Relaxed surfaces of Ni3Fe2 (I4/mmm)

Miller indices refer to the conventional cell with roughly a = 2.5 Å, c = 17.8 Å. A slab's termination, or an adsorbate's site, needn't be the most stable one. Unless it was free, the lattice is the bulk crystal's, which may come from another functional.

A (105) slab (12 Fe and 18 Ni atoms, net moment 47.3 μB), relaxed in r2SCAN+rVV10:
30
Lattice="2.4932 0 0 -1.2466 10.7656 0 0 0 24.3305" pbc="T T F"
Ni 0 1.438 7.141
Ni 1.247 3.557 7.108
Fe 0 5.75 7.092
Ni 1.247 7.9 7.113
Fe 0 10.07 7.083
Ni 1.247 2.1 9.112
Fe 0 4.254 9.124
Ni 1.247 6.413 9.108
Fe 0 8.575 9.122
Ni 1.247 10.735 9.113
Ni 1.247 0.662 11.135
Fe 0 2.831 11.146
Ni 1.247 4.995 11.153
Fe 0 7.153 11.152
Ni 1.247 9.316 11.161
Fe 0 1.387 13.178
Ni 1.247 3.544 13.177
Fe 0 5.708 13.185
Ni 1.247 7.877 13.195
Ni 0 9.988 13.169
Ni 1.247 2.126 15.223
Fe 0 4.285 15.206
Ni 1.247 6.439 15.219
Ni 0 8.57 15.217
Fe 1.247 10.73 15.208
Ni 1.247 0.639 17.217
Fe 0 2.789 17.239
Ni 1.247 4.983 17.223
Ni 0 7.101 17.19
Fe 1.247 9.235 17.248

A (215) slab (20 Fe and 30 Ni atoms, net moment 80.3 μB), relaxed in r2SCAN+rVV10:
50
Lattice="5.5751 0 0 -2.7875 9.2096 0 0 0 23.7181" pbc="T T F"
Ni 1.099 0.735 7.159
Fe 2.914 2.478 7.157
Ni -1.127 4.442 7.21
Ni 0.556 6.228 7.215
Fe 2.343 7.957 7.154
Fe 0.512 2.891 8.038
Fe -0.044 8.409 8.038
Ni 4.47 0.963 8.109
Ni 2.224 4.697 8.095
Ni -1.657 6.531 8.156
Ni 2.242 1.364 9.193
Fe 3.92 3.198 9.232
Ni 0.017 5.041 9.226
Ni 1.678 6.868 9.214
Fe -2.212 8.712 9.232
Ni 0.008 1.698 10.246
Fe 1.672 3.538 10.26
Ni 3.342 5.397 10.254
Ni -0.552 7.204 10.265
Fe 1.11 9.052 10.261
Fe 1.678 0.184 11.341
Ni 3.346 2.023 11.33
Ni 1.121 5.735 11.324
Ni 2.788 7.534 11.342
Fe -0.556 3.876 11.352
Fe 5.016 0.511 12.366
Ni 1.114 2.364 12.388
Fe 2.782 4.204 12.377
Ni -1.116 6.063 12.376
Ni 0.552 7.862 12.395
Fe 2.788 0.849 13.458
Ni 4.452 2.69 13.473
Fe 0.562 4.545 13.458
Ni 2.224 6.392 13.453
Ni -1.669 8.2 13.464
Fe 0.54 1.189 14.486
Ni 2.218 3.023 14.525
Fe 3.885 4.885 14.486
Ni -0.005 6.729 14.504
Ni 1.656 8.556 14.492
Ni -0.01 3.424 15.609
Ni 3.329 7.066 15.562
Ni -0.551 8.9 15.623
Fe 3.948 1.497 15.68
Fe 1.717 5.188 15.68
Ni 1.117 7.369 16.504
Ni 2.799 9.155 16.508
Fe 1.546 1.909 16.561
Ni 3.361 3.652 16.56
Fe -0.67 5.64 16.564

A (001) slab (4 Fe and 6 Ni atoms, net moment 15.6 μB), relaxed in r2SCAN+rVV10:
10
Lattice="2.4932 0 0 0 2.4932 0 0 0 29.985" pbc="T T F"
Ni 0 0 7.129
Fe 1.247 1.247 8.83
Ni 0 0 10.611
Fe 1.247 1.247 12.372
Ni 0 0 14.137
Ni 1.247 1.247 15.848
Fe 0 0 17.613
Ni 1.247 1.247 19.374
Fe 0 0 21.155
Ni 1.247 1.247 22.856

A (110) slab (12 Fe and 18 Ni atoms, net moment 48.1 μB), relaxed in r2SCAN+rVV10:
30
Lattice="3.526 0 0 -1.763 8.7776 0 0 0 22.9549" pbc="T T F"
Fe 1.763 1.786 7.009
Fe 0 6.992 7.009
Ni 0 0 7.114
Ni 0 3.533 7.156
Ni 1.763 5.245 7.156
Ni 1.763 0 8.807
Fe 0 1.754 8.832
Ni 1.763 3.516 8.83
Ni 0 5.262 8.83
Fe 1.763 7.024 8.832
Ni 0 0 10.592
Fe 1.763 1.758 10.599
Ni 0 3.529 10.601
Ni 1.763 5.248 10.601
Fe 0 7.019 10.599
Ni 1.763 0 12.363
Fe 0 1.758 12.356
Ni 1.763 3.529 12.354
Ni 0 5.248 12.354
Fe 1.763 7.019 12.356
Ni 0 0 14.148
Fe 1.763 1.754 14.123
Ni 0 3.516 14.125
Ni 1.763 5.262 14.125
Fe 0 7.024 14.123
Ni 1.763 0 15.841
Ni 1.763 3.533 15.799
Ni 0 5.245 15.799
Fe 0 1.786 15.946
Fe 1.763 6.992 15.946

A (104) slab (20 Fe and 30 Ni atoms, net moment 79.5 μB), relaxed in r2SCAN+rVV10:
50
Lattice="2.4932 0 0 0 20.1902 0 0 0 24.74" pbc="T T F"
Ni 0 3.016 7.159
Fe 1.247 0.944 7.297
Ni 0 18.994 7.542
Fe 1.247 16.855 7.713
Ni 0 14.691 7.978
Ni 1.247 12.586 8.214
Fe 0 10.459 8.341
Ni 1.247 8.3 8.577
Fe 0 6.145 8.721
Ni 1.247 4.015 8.957
Ni 0 1.849 9.238
Fe 1.247 19.858 9.477
Ni 0 17.693 9.661
Fe 1.247 15.556 9.922
Ni 0 13.42 10.119
Ni 1.247 11.296 10.311
Fe 0 9.144 10.519
Ni 1.247 6.984 10.69
Fe 0 4.846 10.95
Ni 1.247 2.708 11.167
Ni 0 0.608 11.412
Fe 1.247 18.642 11.618
Ni 0 16.498 11.86
Fe 1.247 14.352 12.083
Ni 0 12.189 12.263
Ni 1.247 10.091 12.477
Fe 0 7.928 12.657
Ni 1.247 5.782 12.88
Fe 0 3.639 13.122
Ni 1.247 1.482 13.328
Ni 0 19.573 13.573
Fe 1.247 17.435 13.79
Ni 0 15.297 14.05
Fe 1.247 13.136 14.221
Ni 0 10.984 14.429
Ni 1.247 8.86 14.621
Fe 0 6.724 14.818
Ni 1.247 4.587 15.079
Fe 0 2.423 15.263
Ni 1.247 0.241 15.502
Ni 0 18.265 15.783
Fe 1.247 16.135 16.019
Ni 0 13.981 16.163
Fe 1.247 11.821 16.399
Ni 0 9.694 16.526
Ni 1.247 7.589 16.762
Fe 0 5.425 17.027
Ni 1.247 3.286 17.198
Fe 0 1.146 17.443
Ni 1.247 19.264 17.582

A (107) slab (12 Fe and 18 Ni atoms, net moment 47.3 μB), relaxed in r2SCAN+rVV10:
30
Lattice="2.4932 0 0 -1.2466 12.3772 0 0 0 24.4272" pbc="T T F"
Ni 0 10.112 7.187
Fe 1.247 12.201 7.482
Ni 1.247 1.912 7.868
Fe 0 4.034 8.134
Ni 1.247 6.091 8.534
Ni 0 8.179 8.79
Fe 1.247 10.303 9.23
Ni 1.247 0.07 9.584
Fe 0 2.191 9.948
Ni 1.247 4.316 10.254
Ni 0 6.422 10.584
Fe 1.247 8.54 10.945
Ni 0 10.686 11.343
Fe 0 0.432 11.722
Ni 1.247 2.58 12.065
Ni 0 4.668 12.363
Fe 1.247 6.817 12.705
Ni 0 8.94 13.084
Fe 1.247 11.086 13.482
Ni 1.247 0.826 13.843
Ni 0 2.932 14.173
Fe 1.247 5.057 14.479
Ni 0 7.179 14.844
Fe 1.247 9.323 15.197
Ni 0 11.447 15.637
Ni 0 1.158 15.893
Fe 1.247 3.215 16.293
Ni 0 5.336 16.559
Fe 1.247 7.425 16.946
Ni 0 9.513 17.24

A (104) slab (20 Fe and 30 Ni atoms, net moment 79.6 μB), relaxed in r2SCAN+rVV10 with the first 20 atoms held:
50
Lattice="2.4932 0 0 0 20.1902 0 0 0 24.7671" pbc="T T F"
Ni 1.247 8.248 10.322
Fe 0 6.097 10.534
Ni 1.247 3.944 10.744
Ni 0 1.841 10.983
Fe 1.247 19.877 11.194
Ni 0 17.727 11.406
Fe 1.247 15.577 11.618
Ni 0 13.423 11.828
Ni 1.247 11.32 12.067
Fe 0 9.167 12.277
Ni 1.247 7.016 12.49
Fe 0 4.866 12.702
Ni 1.247 2.712 12.912
Ni 0 0.609 13.151
Fe 1.247 18.646 13.361
Ni 0 16.496 13.574
Fe 1.247 14.345 13.786
Ni 0 12.191 13.996
Ni 1.247 10.089 14.235
Fe 0 7.935 14.445
Ni 0 20.164 7.129
Fe 1.247 18.056 7.326
Ni 0 15.895 7.539
Ni 1.247 13.796 7.774
Fe 0 11.683 7.918
Ni 1.247 9.54 8.186
Fe 0 7.399 8.364
Ni 1.247 5.215 8.609
Ni 0 3.103 8.841
Fe 1.247 0.977 8.972
Ni 0 18.985 9.244
Fe 1.247 16.804 9.473
Ni 0 14.651 9.669
Ni 1.247 12.528 9.885
Fe 0 10.387 10.122
Ni 1.247 5.803 14.67
Fe 0 3.655 14.858
Ni 1.247 1.51 15.093
Ni 0 19.572 15.3
Fe 1.247 17.399 15.52
Ni 0 15.188 15.777
Fe 1.247 13.064 15.985
Ni 0 10.935 16.123
Ni 1.247 8.825 16.374
Fe 0 6.645 16.626
Ni 1.247 4.506 16.797
Fe 0 2.365 17.058
Ni 1.247 0.254 17.196
Ni 0 18.363 17.443
Fe 1.247 16.233 17.58

A (1 1 10) slab (18 Fe and 27 Ni atoms, net moment 72.5 μB), relaxed in r2SCAN+rVV10:
45
Lattice="3.526 0 0 0 12.4398 0 0 0 24.1239" pbc="T T F"
Fe 0 9.994 7.147
Ni 0 2.44 7.184
Fe 0 4.976 7.156
Ni 0 7.488 7.205
Ni 0 12.431 7.196
Ni 1.763 1.188 8.259
Fe 1.763 3.672 8.314
Ni 1.763 6.169 8.272
Fe 1.763 8.671 8.33
Ni 1.763 11.172 8.272
Fe 0 2.449 9.587
Ni 0 4.943 9.566
Fe 0 7.426 9.603
Ni 0 9.927 9.562
Ni 0 12.39 9.576
Fe 1.763 1.204 10.806
Ni 1.763 3.703 10.826
Fe 1.763 6.193 10.822
Ni 1.763 8.689 10.833
Ni 1.763 11.143 10.785
Ni 0 9.893 12.036
Ni 0 2.446 12.062
Fe 0 4.945 12.071
Ni 0 7.438 12.088
Fe 0 12.386 12.053
Ni 1.763 1.188 13.298
Fe 1.763 3.687 13.318
Ni 1.763 6.188 13.339
Ni 1.763 8.642 13.291
Fe 1.763 11.138 13.302
Fe 0 2.442 14.537
Ni 0 4.941 14.548
Fe 0 9.905 14.521
Ni 0 7.404 14.562
Ni 0 12.389 14.558
Fe 1.763 1.22 15.81
Fe 1.763 8.66 15.794
Ni 1.763 3.704 15.865
Ni 1.763 6.159 15.852
Ni 1.763 11.162 15.852
Ni 0 2.451 16.94
Ni 0 4.9 16.928
Ni 0 9.843 16.919
Fe 0 7.337 16.977
Fe 0 12.355 16.968

A (103) slab (10 Fe and 15 Ni atoms, net moment 39.9 μB), relaxed in r2SCAN+rVV10 with the first 9 atoms held:
25
Lattice="2.4932 0 0 -1.2466 9.5411 0 0 0 25.1536" pbc="T T F"
Ni 0 2.274 10.749
Fe 1.247 0.158 11.202
Ni 1.247 7.587 11.657
Fe 0 5.474 12.113
Ni 1.247 3.358 12.566
Ni 0 1.296 13.043
Fe 0 8.722 13.496
Ni 1.247 6.609 13.951
Fe 0 4.497 14.406
Ni 1.247 9.52 7.131
Fe 0 7.448 7.562
Ni 1.247 5.327 8.02
Ni 0 3.263 8.479
Fe 1.247 1.176 8.854
Ni 1.247 8.584 9.366
Fe 0 6.448 9.84
Ni 1.247 4.333 10.268
Ni 1.247 2.405 14.876
Ni 0 0.322 15.318
Fe 0 7.735 15.784
Ni 1.247 5.574 16.287
Fe 0 3.501 16.751
Ni 1.247 1.408 17.102
Ni 1.247 8.911 17.588
Fe 0 6.814 17.964

A (109) slab (14 Fe and 21 Ni atoms, net moment 55.2 μB), relaxed in r2SCAN+rVV10:
35
Lattice="2.4932 0 0 -1.2466 14.2452 0 0 0 25.8515" pbc="T T F"
Ni 0 8.785 7.222
Fe 1.247 10.811 7.78
Ni 0 12.835 8.399
Ni 0 6.72 8.654
Fe 0 0.661 8.941
Fe 1.247 8.732 9.293
Ni 1.247 2.664 9.577
Ni 0 10.811 9.89
Ni 0 4.712 10.058
Fe 1.247 12.874 10.503
Fe 1.247 6.776 10.76
Ni 1.247 0.703 11.074
Ni 0 8.861 11.444
Ni 0 2.751 11.653
Fe 1.247 10.924 12.046
Fe 1.247 4.817 12.239
Ni 0 12.998 12.651
Ni 0 6.89 12.926
Ni 0 0.781 13.2
Fe 1.247 8.962 13.612
Fe 1.247 2.855 13.806
Ni 0 11.029 14.199
Ni 0 4.918 14.408
Ni 1.247 13.077 14.777
Fe 1.247 7.004 15.092
Fe 1.247 0.906 15.349
Ni 0 9.068 15.793
Ni 0 2.968 15.962
Ni 1.247 11.116 16.275
Fe 1.247 5.048 16.559
Fe 0 13.118 16.91
Ni 0 7.06 17.197
Ni 0 0.945 17.453
Fe 1.247 2.968 18.071
Ni 0 4.995 18.63

A (318) slab (28 Fe and 42 Ni atoms, net moment 112.5 μB), relaxed in r2SCAN+rVV10 with the first 26 atoms held:
70
Lattice="7.8843 0 0 2.3653 9.3269 0 0 0 24.3827" pbc="T T F"
Ni 1.577 4.925 10.327
Ni 3.154 6.801 10.491
Fe 4.731 8.732 10.635
Ni 3.942 1.333 10.78
Fe 5.519 3.261 10.925
Ni 7.096 5.192 11.069
Ni 8.673 7.068 11.233
Fe 2.365 8.999 11.377
Ni 1.577 1.6 11.522
Fe 3.154 3.527 11.667
Ni 4.731 5.458 11.811
Ni 6.307 7.334 11.975
Fe 7.884 9.266 12.119
Ni 7.096 1.866 12.264
Fe 8.673 3.794 12.409
Ni 2.365 5.725 12.553
Ni 3.942 7.601 12.717
Fe 3.154 0.205 12.861
Ni 4.731 2.133 13.006
Fe 6.307 4.06 13.151
Ni 7.884 5.992 13.295
Ni 9.461 7.868 13.459
Fe 0.788 0.472 13.603
Ni 2.365 2.399 13.748
Fe 3.942 4.327 13.893
Ni 5.519 6.258 14.037
Ni 7.854 0.082 7.149
Fe 1.731 1.892 7.347
Ni 3.127 3.943 7.484
Ni 4.711 5.81 7.648
Fe 6.448 7.599 7.753
Ni 5.545 0.293 7.852
Fe 7.123 2.216 8.012
Ni 8.698 4.115 8.139
Ni 2.359 6.05 8.299
Fe 3.933 7.949 8.365
Ni 3.185 0.457 8.524
Fe 4.688 2.457 8.606
Ni 6.303 4.378 8.8
Ni 7.899 6.23 9.005
Fe 9.417 8.179 9.095
Ni 0.796 0.78 9.295
Fe 2.374 2.707 9.459
Ni 3.948 4.646 9.59
Ni 5.529 6.538 9.756
Fe 7.108 8.455 9.905
Ni 6.304 1.074 10.032
Fe 7.884 3.004 10.197
Ni 7.087 8.146 14.176
Fe 6.306 0.734 14.334
Ni 7.877 2.66 14.498
Fe 1.555 4.611 14.617
Ni 3.138 6.524 14.764
Ni 4.723 8.411 14.925
Fe 3.941 1.035 15.065
Ni 5.53 2.967 15.301
Fe 7.144 4.853 15.458
Ni 8.639 6.832 15.515
Ni 2.357 8.678 15.723
Fe 1.622 1.256 15.912
Ni 3.116 3.279 15.982
Fe 4.717 5.122 16.123
Ni 6.31 7.014 16.203
Ni 7.855 8.953 16.392
Fe 7.073 1.533 16.495
Ni 8.705 3.411 16.647
Fe 2.209 5.481 16.771
Ni 3.951 7.254 16.87
Ni 5.533 9.097 17.037
Fe 4.491 1.8 17.189

A (318) slab (28 Fe and 42 Ni atoms, net moment 112.3 μB), relaxed in r2SCAN+rVV10:
70
Lattice="7.8843 0 0 2.3653 9.3269 0 0 0 24.3642" pbc="T T F"
Ni 2.367 6.1 7.214
Fe 4.097 7.845 7.302
Ni 3.13 0.616 7.445
Fe 4.871 2.446 7.606
Ni 6.294 4.464 7.775
Ni 7.911 6.31 7.9
Fe 9.5 8.205 7.976
Ni 0.825 0.777 8.118
Fe 2.39 2.762 8.243
Ni 3.965 4.65 8.361
Ni 5.55 6.541 8.584
Fe 7.057 8.483 8.622
Ni 6.325 1.018 8.81
Fe 7.841 2.974 8.879
Ni 1.555 4.883 9.107
Ni 3.171 6.794 9.315
Fe 4.741 8.752 9.455
Ni 3.969 1.35 9.59
Fe 5.541 3.263 9.757
Ni 7.124 5.18 9.902
Ni 8.682 7.09 10.038
Fe 2.382 9.006 10.198
Ni 1.579 1.637 10.297
Fe 3.166 3.544 10.48
Ni 4.747 5.462 10.63
Ni 6.319 7.353 10.783
Fe 7.89 9.277 10.924
Ni 7.106 1.876 11.052
Fe 8.672 3.794 11.227
Ni 2.366 5.725 11.353
Ni 3.945 7.605 11.528
Fe 3.157 0.221 11.667
Ni 4.735 2.136 11.82
Fe 6.306 4.054 11.98
Ni 7.885 5.997 12.105
Ni 9.46 7.862 12.259
Fe 0.79 0.478 12.384
Ni 2.361 2.397 12.544
Fe 3.939 4.311 12.698
Ni 5.516 6.254 12.836
Ni 7.096 8.134 13.011
Fe 6.308 0.738 13.138
Ni 7.875 2.656 13.312
Fe 1.571 4.582 13.44
Ni 3.143 6.506 13.581
Ni 4.714 8.397 13.734
Fe 3.93 0.988 13.884
Ni 5.517 2.895 14.068
Fe 7.079 4.853 14.166
Ni 8.664 6.769 14.326
Ni 2.337 8.679 14.462
Fe 1.555 1.269 14.607
Ni 3.127 3.182 14.774
Fe 4.72 5.107 14.909
Ni 6.291 7.065 15.049
Ni 7.906 8.976 15.257
Fe 7.14 1.558 15.486
Ni 8.655 3.514 15.554
Fe 2.405 5.376 15.742
Ni 3.911 7.318 15.78
Ni 5.497 9.209 16.003
Fe 4.706 1.77 16.121
Ni 6.271 3.755 16.246
Fe 7.845 5.654 16.388
Ni 9.434 7.549 16.464
Ni 0.802 0.068 16.589
Fe 2.225 2.086 16.758
Ni 3.966 3.916 16.92
Fe 5.364 6.014 17.062
Ni 7.094 7.759 17.15
